Relaxed crystal structures

TiSi (I41/amd), relaxed in r2SCAN:
{"group": "I4_1/amd", "origin": 1, "cell": {"a": 3.554, "c": 18.73}, "sites": [["Ti", "8e", 0, 0, 0.1968], ["Si", "8e", 0, 0, 0.3332]]}

TiSi (Pnma), relaxed in r2SCAN:
{"group": "Pnma", "cell": {"a": 13.082, "b": 3.611, "c": 4.995}, "sites": [["Ti", "4c", 0.2133, 0.25, 0.5036], ["Ti", "4c", 0.963, 0.25, 0.7483], ["Si", "4c", 0.1464, 0.25, 0.0213], ["Si", "4c", 0.8969, 0.25, 0.2681]]}

TiSi (P213), relaxed in r2SCAN:
{"group": "P2_13", "cell": {"a": 4.959}, "sites": [["Ti", "4a", 0.1431, 0.1431, 0.1431], ["Si", "4a", 0.8431, 0.8431, 0.8431]]}

TiSi (P21), relaxed in r2SCAN:
{"group": "P2_1", "cell": {"a": 4.807, "b": 5.067, "c": 4.989, "beta": 101.59}, "sites": [["Ti", "2a", 0.2196, 0.1431, 0.9222], ["Ti", "2a", 0.3243, 0.8396, 0.3841], ["Si", "2a", 0.8467, 0.8486, 0.5765], ["Si", "2a", 0.757, 0.1386, 0.1333]]}
